Relaxed surfaces of GeSbPSe (R3m)

Miller indices refer to the conventional cell with roughly a = 3.9 Å, c = 19.9 Å. A slab's termination, or an adsorbate's site, needn't be the most stable one. Unless it was free, the lattice is the bulk crystal's, which may come from another functional.

A (0001) slab (2 Ge, 2 P, 2 Sb and 2 Se atoms), relaxed in r2SCAN+rVV10 with the first 4 atoms held:
8
Lattice="3.8017 0 0 -1.9008 3.2924 0 0 0 26.5061" pbc="T T F"
Ge 1.901 1.097 10.39
Se 0 0 11.725
Sb 0 2.195 14.781
P 1.901 1.097 16.188
Sb 0 0 7.135
P 0 2.195 8.533
Ge 0 0 18.058
Se 0 2.195 19.378
